Relaxed surfaces of Ni3O4 (Cmmm)

Miller indices refer to the conventional cell with roughly a = 6.0 Å, b = 8.2 Å, c = 2.9 Å. A slab's termination, or an adsorbate's site, needn't be the most stable one. Unless it was free, the lattice is the bulk crystal's, which may come from another functional.

A (201) slab (18 Ni and 24 O atoms, net moment 3.9 μB), relaxed in r2SCAN:
42
Lattice="5.7724 0 0 0.0637 5.772 0 0 0 24.5773" pbc="T T F"
O 1.308 1.311 6.925
Ni 0.027 0.071 7.232
Ni 2.857 0.141 7.23
Ni 0.227 2.884 7.233
O 1.402 4.54 7.237
O 4.507 1.402 7.33
O 4.52 4.528 7.356
Ni 4.444 1.507 9.237
O 5.769 3.094 9.225
Ni 1.553 4.439 9.23
Ni 4.442 4.402 9.226
O 3.133 5.724 9.244
O 5.73 5.721 9.242
O 3.132 3.048 9.375
O 4.367 4.294 11.114
O 4.354 1.661 11.219
Ni 3.021 0.095 11.278
Ni 0.168 2.996 11.265
Ni 3.047 2.983 11.257
O 1.751 4.305 11.273
O 1.722 1.663 11.439
O 2.989 2.915 13.138
Ni 1.653 1.604 13.32
Ni 4.542 1.599 13.3
O 0.346 2.916 13.304
Ni 1.673 4.484 13.313
O 2.961 0.283 13.359
O 0.328 0.299 13.463
O 1.588 1.521 15.202
Ni 3.114 0.192 15.341
O 4.684 1.549 15.334
Ni 0.214 3.115 15.348
O 4.723 4.724 15.335
Ni 0.219 0.225 15.351
O 1.577 4.656 15.353
O 0.092 0.149 17.221
O 3.219 0.128 17.247
Ni 4.497 1.763 17.347
O 0.115 3.267 17.34
Ni 1.784 4.423 17.344
Ni 4.599 4.592 17.346
O 3.345 3.326 17.652

A (201) slab with H added as an adsorbate (1 H, 36 Ni and 48 O atoms, net moment 6.8 μB), relaxed in r2SCAN with the first 42 atoms held:
85
Lattice="-5.7087 5.772 0 -5.836 -5.772 0 0 0 24.5773" pbc="T T F"
O -4.528 -4.461 5.675
O -4.465 1.311 5.675
Ni -5.809 -5.701 5.982
Ni -5.609 -2.888 5.983
O -10.206 -1.232 5.987
O -4.434 -1.232 5.987
Ni -8.687 0.141 5.98
Ni -5.745 0.071 5.982
Ni -2.915 0.141 5.98
Ni -5.545 2.884 5.983
O -7.102 -4.37 6.08
O -7.088 -1.244 6.106
O -1.316 -1.244 6.106
O -7.038 1.402 6.08
Ni -7.165 -4.265 7.987
O -5.839 -2.678 7.975
Ni -7.166 -1.37 7.976
Ni -1.394 -1.37 7.976
Ni -10.055 -1.333 7.98
Ni -4.283 -1.333 7.98
O -5.878 -0.051 7.992
O -0.106 -0.051 7.992
O -8.475 -0.048 7.994
O -2.703 -0.048 7.994
Ni -7.101 1.507 7.987
O -5.776 3.094 7.975
O -8.476 -2.724 8.125
O -8.413 3.048 8.125
O -7.241 -1.478 9.864
O -7.178 4.294 9.864
O -7.254 -4.111 9.969
Ni -8.561 -2.789 10.007
Ni -5.668 -2.776 10.015
O -9.858 -1.467 10.023
O -4.085 -1.467 10.023
Ni -8.524 0.095 10.028
Ni -2.751 0.095 10.028
O -7.191 1.661 9.969
Ni -8.497 2.983 10.007
Ni -5.604 2.996 10.015
O -9.822 1.663 10.189
O -4.05 1.663 10.189
O -8.617 -2.859 11.886
O -8.556 2.91 11.887
Ni -7.068 -4.182 12.068
O -5.49 -2.861 12.061
Ni -9.929 -1.292 12.07
Ni -4.151 -1.29 12.063
O -8.583 0.28 12.093
O -2.811 0.282 12.068
Ni -9.891 1.599 12.074
Ni -7.002 1.597 12.051
Ni -4.116 1.603 12.064
O -5.428 2.917 12.053
O -11.217 0.288 12.238
O -5.442 0.294 12.208
O -4.194 1.537 13.941
O -9.956 1.523 13.957
O -6.911 -4.239 14.115
Ni -5.596 -2.668 14.115
O -10.005 -1.123 14.119
O -6.855 -1.074 14.099
O -4.234 -1.116 14.098
Ni -11.31 0.209 14.123
Ni -8.415 0.186 14.106
Ni -5.536 0.217 14.081
Ni -2.643 0.194 14.127
O -6.853 1.538 14.084
Ni -5.533 3.11 14.11
O -6.792 4.679 14.152
O -11.412 0.13 16.001
O -5.634 0.138 15.965
Ni -7.102 -4.011 16.122
O -5.683 -2.503 16.117
Ni -9.786 -1.338 16.109
Ni -6.985 -1.197 16.106
Ni -4.104 -1.18 16.108
O -8.282 0.118 16.056
O -2.506 0.116 16.143
Ni -6.919 1.69 16.092
O -5.621 3.257 16.147
Ni -1.183 -1.169 16.155
O -8.241 -2.451 16.435
O -8.24 3.266 16.524
H -8.352 3.147 17.477

A (201) slab with CH3 added as an adsorbate (1 C, 3 H, 36 Ni and 48 O atoms, net moment 6.7 μB), relaxed in r2SCAN with the first 42 atoms held:
88
Lattice="-5.7087 5.772 0 -5.836 -5.772 0 0 0 24.5773" pbc="T T F"
O -4.528 -4.461 5.675
O -4.465 1.311 5.675
Ni -5.809 -5.701 5.982
Ni -5.609 -2.888 5.983
O -10.206 -1.232 5.987
O -4.434 -1.232 5.987
Ni -8.687 0.141 5.98
Ni -5.745 0.071 5.982
Ni -2.915 0.141 5.98
Ni -5.545 2.884 5.983
O -7.102 -4.37 6.08
O -7.088 -1.244 6.106
O -1.316 -1.244 6.106
O -7.038 1.402 6.08
Ni -7.165 -4.265 7.987
O -5.839 -2.678 7.975
Ni -7.166 -1.37 7.976
Ni -1.394 -1.37 7.976
Ni -10.055 -1.333 7.98
Ni -4.283 -1.333 7.98
O -5.878 -0.051 7.992
O -0.106 -0.051 7.992
O -8.475 -0.048 7.994
O -2.703 -0.048 7.994
Ni -7.101 1.507 7.987
O -5.776 3.094 7.975
O -8.476 -2.724 8.125
O -8.413 3.048 8.125
O -7.241 -1.478 9.864
O -7.178 4.294 9.864
O -7.254 -4.111 9.969
Ni -8.561 -2.789 10.007
Ni -5.668 -2.776 10.015
O -9.858 -1.467 10.023
O -4.085 -1.467 10.023
Ni -8.524 0.095 10.028
Ni -2.751 0.095 10.028
O -7.191 1.661 9.969
Ni -8.497 2.983 10.007
Ni -5.604 2.996 10.015
O -9.822 1.663 10.189
O -4.05 1.663 10.189
O -8.616 -2.859 11.886
O -8.555 2.909 11.887
Ni -7.067 -4.182 12.07
O -5.489 -2.862 12.062
Ni -9.928 -1.292 12.072
Ni -4.149 -1.29 12.063
O -8.582 0.279 12.091
O -2.81 0.282 12.067
Ni -9.89 1.598 12.074
Ni -7.001 1.596 12.052
Ni -4.115 1.603 12.065
O -5.427 2.918 12.053
O -11.216 0.287 12.241
O -5.441 0.294 12.209
O -4.191 1.537 13.941
O -9.954 1.523 13.957
O -6.908 -4.24 14.118
Ni -5.592 -2.668 14.116
O -10.002 -1.122 14.121
O -6.85 -1.076 14.102
O -4.229 -1.115 14.096
Ni -11.306 0.209 14.126
Ni -8.412 0.186 14.109
Ni -5.533 0.217 14.082
Ni -2.639 0.194 14.13
O -6.849 1.537 14.084
Ni -5.53 3.11 14.113
O -6.789 4.678 14.157
O -11.404 0.132 16.004
O -5.628 0.137 15.965
Ni -7.095 -4.01 16.124
O -5.672 -2.504 16.12
Ni -9.779 -1.342 16.109
Ni -6.976 -1.196 16.109
Ni -4.092 -1.182 16.102
O -8.274 0.12 16.066
Ni -6.918 1.693 16.089
O -2.502 0.116 16.15
O -5.616 3.254 16.152
Ni -6.885 4.604 16.162
O -8.232 -2.451 16.438
O -8.227 3.275 16.54
C -8.431 3.042 17.941
H -9.198 2.274 18.054
H -7.502 2.708 18.421
H -3.045 -1.813 18.452

A (201) slab (36 Ni and 48 O atoms, net moment 7.9 μB), relaxed in r2SCAN with the first 42 atoms held:
84
Lattice="-5.7087 5.772 0 -5.836 -5.772 0 0 0 24.5773" pbc="T T F"
O -4.528 -4.461 5.675
O -4.465 1.311 5.675
Ni -5.809 -5.701 5.982
Ni -5.609 -2.888 5.983
O -10.206 -1.232 5.987
O -4.434 -1.232 5.987
Ni -8.687 0.141 5.98
Ni -5.745 0.071 5.982
Ni -2.915 0.141 5.98
Ni -5.545 2.884 5.983
O -7.102 -4.37 6.08
O -7.088 -1.244 6.106
O -1.316 -1.244 6.106
O -7.038 1.402 6.08
Ni -7.165 -4.265 7.987
O -5.839 -2.678 7.975
Ni -7.166 -1.37 7.976
Ni -1.394 -1.37 7.976
Ni -10.055 -1.333 7.98
Ni -4.283 -1.333 7.98
O -5.878 -0.051 7.992
O -0.106 -0.051 7.992
O -8.475 -0.048 7.994
O -2.703 -0.048 7.994
Ni -7.101 1.507 7.987
O -5.776 3.094 7.975
O -8.476 -2.724 8.125
O -8.413 3.048 8.125
O -7.241 -1.478 9.864
O -7.178 4.294 9.864
O -7.254 -4.111 9.969
Ni -8.561 -2.789 10.007
Ni -5.668 -2.776 10.015
O -9.858 -1.467 10.023
O -4.085 -1.467 10.023
Ni -8.524 0.095 10.028
Ni -2.751 0.095 10.028
O -7.191 1.661 9.969
Ni -8.497 2.983 10.007
Ni -5.604 2.996 10.015
O -9.822 1.663 10.189
O -4.05 1.663 10.189
O -8.62 -2.858 11.889
O -8.554 2.915 11.888
Ni -7.002 1.601 12.048
Ni -7.067 -4.174 12.051
O -5.488 -2.856 12.058
Ni -9.936 -1.288 12.062
Ni -4.162 -1.287 12.063
O -8.582 0.284 12.115
O -2.813 0.283 12.105
Ni -9.89 1.605 12.072
Ni -4.12 1.605 12.069
O -5.427 2.917 12.054
O -11.215 0.3 12.215
O -5.446 0.3 12.212
O -9.952 1.518 13.955
O -4.188 1.522 13.952
Ni -5.614 -5.547 14.103
O -6.92 -4.222 14.086
Ni -5.621 -2.656 14.098
O -10.03 -1.117 14.104
O -4.262 -1.116 14.104
O -6.89 -1.044 14.082
O -1.109 -1.049 14.086
Ni -8.43 0.192 14.088
Ni -5.554 0.227 14.1
Ni -2.658 0.193 14.093
O -6.861 1.551 14.083
Ni -5.558 3.116 14.096
O -5.741 -5.625 15.972
O -8.327 0.131 15.987
O -2.55 0.129 16.007
O -5.682 0.15 15.97
Ni -7.113 -4.01 16.099
O -5.722 -2.505 16.086
Ni -9.825 -1.35 16.096
Ni -4.051 -1.344 16.096
Ni -7.011 -1.179 16.093
Ni -1.236 -1.179 16.096
Ni -7.047 1.766 16.094
O -5.658 3.264 16.087
O -8.265 -2.444 16.403
O -2.493 -2.445 16.402
